Relaxed surfaces of Cu2SnS3 (Cc)

Miller indices refer to the conventional cell with roughly a = 6.7 Å, b = 11.5 Å, c = 6.7 Å, beta = 109.5°. A slab's termination, or an adsorbate's site, needn't be the most stable one. Unless it was free, the lattice is the bulk crystal's, which may come from another functional.

A (001) slab (8 Cu, 12 S and 4 Sn atoms), relaxed in RPBE with the first 15 atoms held:
24
Lattice="6.7938 0 0 -3.3969 5.8856 0 0 0 24.7923" pbc="T T F"
S 2.135 0.98 5.978
S -1.095 3.046 5.985
S 2.294 4.812 5.981
Sn 4.512 0.993 6.583
Cu 1.123 2.938 6.681
Cu -2.299 4.911 6.678
S 1.165 2.825 9.103
S -2.426 4.893 9.103
S 4.557 1.075 9.22
Sn -0.083 4.802 9.866
Cu 0.024 0.962 9.97
Cu 3.341 2.986 9.977
S -0.179 0.993 12.315
S 3.413 3.061 12.316
S 0.011 4.811 12.433
Sn 2.161 1.062 13.104
Cu -1.233 2.91 13.225
Cu 2.34 4.912 13.229
S 2.267 1.071 15.629
S -1.156 2.976 15.557
S 2.226 4.943 15.554
Cu 4.551 1.022 15.743
Cu 1.08 3.021 15.756
Sn -2.348 4.855 16.888

A (001) slab with C added as an adsorbate (1 C, 8 Cu, 12 S and 4 Sn atoms), relaxed in RPBE with the first 15 atoms held:
25
Lattice="6.7938 0 0 -3.3969 5.8856 0 0 0 24.7923" pbc="T T F"
Sn -2.35 4.86 5.43
Cu 4.549 1.027 6.568
Cu 1.079 3.03 6.556
S 2.265 1.079 6.687
S -1.157 2.981 6.758
S 2.226 4.949 6.765
Cu -1.206 2.9 9.103
Cu 2.271 4.924 9.11
Sn 2.164 1.083 9.214
S 0.011 4.811 9.859
S -0.179 0.993 9.977
S 3.413 3.061 9.977
Cu 0.024 0.962 12.322
Cu 3.341 2.986 12.315
Sn -0.083 4.802 12.426
S 4.511 1.051 13.192
S 1.191 2.749 13.156
S -2.451 4.861 13.257
Cu 0.754 3.19 15.234
Cu -1.774 4.54 15.403
Sn 3.654 2.225 15.46
S 1.892 0.474 16.867
S 4.887 0.352 17.065
S -0.23 3.705 17.109
C -0.022 5.474 17.063

A (001) slab with C added as an adsorbate (1 C, 8 Cu, 12 S and 4 Sn atoms), relaxed in RPBE with the first 15 atoms held:
25
Lattice="6.7938 0 0 -3.3969 5.8856 0 0 0 24.7923" pbc="T T F"
Sn -2.35 4.86 5.43
Cu 4.549 1.027 6.568
Cu 1.079 3.03 6.556
S 2.265 1.079 6.687
S -1.157 2.981 6.758
S 2.226 4.949 6.765
Cu -1.206 2.9 9.103
Cu 2.271 4.924 9.11
Sn 2.164 1.083 9.214
S 0.011 4.811 9.859
S -0.179 0.993 9.977
S 3.413 3.061 9.977
Cu 0.024 0.962 12.322
Cu 3.341 2.986 12.315
Sn -0.083 4.802 12.426
S 4.517 1.021 13.072
S 1.16 2.808 13.18
S -2.433 4.87 13.244
Cu 0.408 2.568 15.269
Cu -1.891 4.317 15.386
Sn 4.455 0.368 15.719
S 1.99 1.267 16.474
S -1.336 2.558 16.619
C -2.255 5.706 16.768
S 3.278 5.386 17.746

A (001) slab with C added as an adsorbate (1 C, 8 Cu, 12 S and 4 Sn atoms), relaxed in RPBE with the first 15 atoms held:
25
Lattice="6.7938 0 0 -3.3969 5.8856 0 0 0 24.7923" pbc="T T F"
Sn -2.35 4.86 5.43
Cu 4.549 1.027 6.568
Cu 1.079 3.03 6.556
S 2.265 1.079 6.687
S -1.157 2.981 6.758
S 2.226 4.949 6.765
Cu -1.206 2.9 9.103
Cu 2.271 4.924 9.11
Sn 2.164 1.083 9.214
S 0.011 4.811 9.859
S -0.179 0.993 9.977
S 3.413 3.061 9.977
Cu 0.024 0.962 12.322
Cu 3.341 2.986 12.315
Sn -0.083 4.802 12.426
S 4.541 1.031 13.132
S 1.138 2.794 13.154
S -2.432 4.871 13.197
Cu 0.587 3.212 15.306
Cu -1.848 4.377 15.281
Sn 5.184 1.449 15.713
S 2.664 2.053 16.413
C 2.817 3.706 16.952
S 1.302 4.563 16.99
S -2.478 4.425 17.411

A (001) slab (8 Cu, 12 S and 4 Sn atoms), relaxed in RPBE with the first 15 atoms held:
24
Lattice="6.7938 0 0 -3.3969 5.8856 0 0 0 24.7923" pbc="T T F"
Sn -2.35 4.86 5.43
Cu 4.549 1.027 6.568
Cu 1.079 3.03 6.556
S 2.265 1.079 6.687
S -1.157 2.981 6.758
S 2.226 4.949 6.765
Cu -1.206 2.9 9.103
Cu 2.271 4.924 9.11
Sn 2.164 1.083 9.214
S 0.011 4.811 9.859
S -0.179 0.993 9.977
S 3.413 3.061 9.977
Cu 0.024 0.962 12.322
Cu 3.341 2.986 12.315
Sn -0.083 4.802 12.426
S 4.518 0.999 13.125
S 1.153 2.776 13.181
S -2.452 4.884 13.155
Cu -1.842 4.803 15.33
Cu 0.757 2.299 15.393
Sn 3.706 2.217 15.737
S -0.895 3.222 16.61
S 1.122 0.558 16.825
S 2.942 0.865 17.775

A (001) slab with O added as an adsorbate (8 Cu, 1 O, 12 S and 4 Sn atoms), relaxed in RPBE with the first 15 atoms held:
25
Lattice="6.7938 0 0 -3.3969 5.8856 0 0 0 24.7923" pbc="T T F"
Sn -2.35 4.86 5.43
Cu 4.549 1.027 6.568
Cu 1.079 3.03 6.556
S 2.265 1.079 6.687
S -1.157 2.981 6.758
S 2.226 4.949 6.765
Cu -1.206 2.9 9.103
Cu 2.271 4.924 9.11
Sn 2.164 1.083 9.214
S 0.011 4.811 9.859
S -0.179 0.993 9.977
S 3.413 3.061 9.977
Cu 0.024 0.962 12.322
Cu 3.341 2.986 12.315
Sn -0.083 4.802 12.426
S 4.536 1.042 13.06
S 1.147 2.818 13.195
S -2.422 4.879 13.195
Cu 1.268 3.049 15.558
Cu -2.279 5.099 15.56
Sn 4.529 1.024 15.697
S 2.168 1.082 16.385
S -0.952 3.301 16.358
S 2.361 4.893 16.385
O -0.942 3.319 17.87

A (001) slab with O added as an adsorbate (8 Cu, 1 O, 12 S and 4 Sn atoms), relaxed in RPBE with the first 15 atoms held:
25
Lattice="6.7938 0 0 -3.3969 5.8856 0 0 0 24.7923" pbc="T T F"
S 2.135 0.98 5.978
S -1.095 3.046 5.985
S 2.294 4.812 5.981
Sn 4.512 0.993 6.583
Cu 1.123 2.938 6.681
Cu -2.299 4.911 6.678
S 1.165 2.825 9.103
S -2.426 4.893 9.103
S 4.557 1.075 9.22
Sn -0.083 4.802 9.866
Cu 0.024 0.962 9.97
Cu 3.341 2.986 9.977
S -0.179 0.993 12.315
S 3.413 3.061 12.316
S 0.011 4.811 12.433
Sn 2.167 1.059 13.083
Cu 2.301 4.913 13.16
Cu -1.233 2.924 13.279
S 2.303 4.77 15.489
Cu 4.587 0.787 15.634
S 2.347 0.922 15.585
S -1.006 2.661 15.613
Cu 1.202 2.855 15.688
O -1.524 3.563 16.912
Sn -2.656 5.29 17.203

A (001) slab with O added as an adsorbate (8 Cu, 1 O, 12 S and 4 Sn atoms), relaxed in RPBE with the first 15 atoms held:
25
Lattice="6.7938 0 0 -3.3969 5.8856 0 0 0 24.7923" pbc="T T F"
S 2.135 0.98 5.978
S -1.095 3.046 5.985
S 2.294 4.812 5.981
Sn 4.512 0.993 6.583
Cu 1.123 2.938 6.681
Cu -2.299 4.911 6.678
S 1.165 2.825 9.103
S -2.426 4.893 9.103
S 4.557 1.075 9.22
Sn -0.083 4.802 9.866
Cu 0.024 0.962 9.97
Cu 3.341 2.986 9.977
S -0.179 0.993 12.315
S 3.413 3.061 12.316
S 0.011 4.811 12.433
Sn 2.159 1.039 13.033
Cu -1.21 2.95 13.332
Cu 2.429 4.935 13.374
S 2.149 0.785 15.458
S -0.729 2.977 15.589
S 2.08 5.278 15.602
Cu 4.386 1.403 15.955
Cu 1.55 3.031 15.972
O 3.339 2.859 16.769
Sn -2.424 4.634 17.06

A (001) slab with CO added as an adsorbate (1 C, 8 Cu, 1 O, 12 S and 4 Sn atoms), relaxed in RPBE with the first 15 atoms held:
26
Lattice="6.7938 0 0 -3.3969 5.8856 0 0 0 24.7923" pbc="T T F"
S 2.135 0.98 5.978
S -1.095 3.046 5.985
S 2.294 4.812 5.981
Sn 4.512 0.993 6.583
Cu 1.123 2.938 6.681
Cu -2.299 4.911 6.678
S 1.165 2.825 9.103
S -2.426 4.893 9.103
S 4.557 1.075 9.22
Sn -0.083 4.802 9.866
Cu 0.024 0.962 9.97
Cu 3.341 2.986 9.977
S -0.179 0.993 12.315
S 3.413 3.061 12.316
S 0.011 4.811 12.433
Sn 2.159 1.068 13.116
Cu -1.227 2.918 13.217
Cu 2.33 4.912 13.215
S -1.08 2.917 15.527
S 2.205 4.833 15.52
S 2.282 1.033 15.607
Cu 4.59 0.963 15.692
Cu 1.083 2.99 16.479
Sn -2.342 4.787 16.792
C 1.1 2.905 18.33
O 1.057 2.902 19.48

A (001) slab with CO added as an adsorbate (1 C, 8 Cu, 1 O, 12 S and 4 Sn atoms), relaxed in RPBE with the first 15 atoms held:
26
Lattice="6.7938 0 0 -3.3969 5.8856 0 0 0 24.7923" pbc="T T F"
Sn -2.35 4.86 5.43
Cu 4.549 1.027 6.568
Cu 1.079 3.03 6.556
S 2.265 1.079 6.687
S -1.157 2.981 6.758
S 2.226 4.949 6.765
Cu -1.206 2.9 9.103
Cu 2.271 4.924 9.11
Sn 2.164 1.083 9.214
S 0.011 4.811 9.859
S -0.179 0.993 9.977
S 3.413 3.061 9.977
Cu 0.024 0.962 12.322
Cu 3.341 2.986 12.315
Sn -0.083 4.802 12.426
S 4.546 1.037 13.073
S -2.413 4.888 13.088
S 1.174 2.805 13.176
Cu 1.152 2.914 15.582
Sn 4.533 0.964 15.743
S -1.041 2.974 16.345
S 2.272 4.784 16.34
S 2.183 1.005 16.37
Cu -2.263 4.877 17.055
C -2.266 4.843 18.953
O -2.263 4.807 20.098

A (010) slab with SSn beyond the crystal's formula (10 Cu, 16 S and 6 Sn atoms), relaxed in r2SCAN:
32
Lattice="6.6419 0 0 -2.2407 6.2774 0 0 0 27.9178" pbc="T T F"
Sn -1.006 2.976 6.815
S 3.241 2.443 7.223
S -1.114 5.587 7.209
Cu 3.048 0.334 7.796
Cu 2.217 3.129 9.095
S 2.064 5.438 9.211
Sn 4.364 6.25 9.215
S -0.013 2.448 9.255
Cu 3.268 0.051 11.031
S 3.349 2.342 10.95
Cu 5.465 3.191 11.076
S -1.106 5.483 11.211
Sn 2.111 3.087 12.883
S 2.207 5.603 12.915
Cu 0.017 0.068 13.006
S -0.191 2.352 12.994
Cu -1.103 3.207 14.912
S -1.311 5.49 14.924
S 3.327 2.464 15.003
Sn 0.991 6.225 15.035
S 0.015 2.344 16.706
Cu 6.585 0.053 16.841
Cu 2.148 3.19 16.887
S 2.229 5.481 16.968
S 3.184 2.3 18.707
Sn 5.484 3.112 18.702
S -1.133 5.587 18.663
Cu 1.097 6.268 18.822
Cu 1.927 3.473 20.122
S 0.006 2.449 20.709
S 2.12 5.581 20.694
Sn -2.126 6.114 21.103

A (010) slab with S2Sn2 beyond the crystal's formula (8 Cu, 14 S and 6 Sn atoms), relaxed in r2SCAN:
28
Lattice="6.6419 0 0 -2.2407 6.2774 0 0 0 27.9178" pbc="T T F"
S -1.121 5.35 7.362
Sn 4.556 3.136 7.927
S 0.17 2.504 9.141
S 2.151 5.639 9.054
Sn 0.061 0.05 9.279
Cu 2.275 3.5 9.55
Cu -1.089 3.188 10.949
S 3.424 2.261 11.019
Cu 1.11 6.214 10.977
S -1.057 5.48 11.243
S -0.148 2.369 12.944
Sn 2.149 3.074 12.927
S 2.276 5.581 12.91
Cu 0.056 0.081 13.047
Cu -1.064 3.22 14.871
S 3.397 2.442 15.008
S -1.268 5.507 14.974
Sn 1.029 6.213 14.99
S 0.063 2.341 16.675
Cu 2.231 3.075 16.941
S 2.304 5.4 16.899
Cu 0.031 0.049 16.969
Cu 3.395 0.361 18.368
Sn -1.059 3.189 18.639
S -0.95 5.643 18.777
S 3.271 2.501 18.864
Sn 3.436 6.275 19.991
S -0.001 2.212 20.556
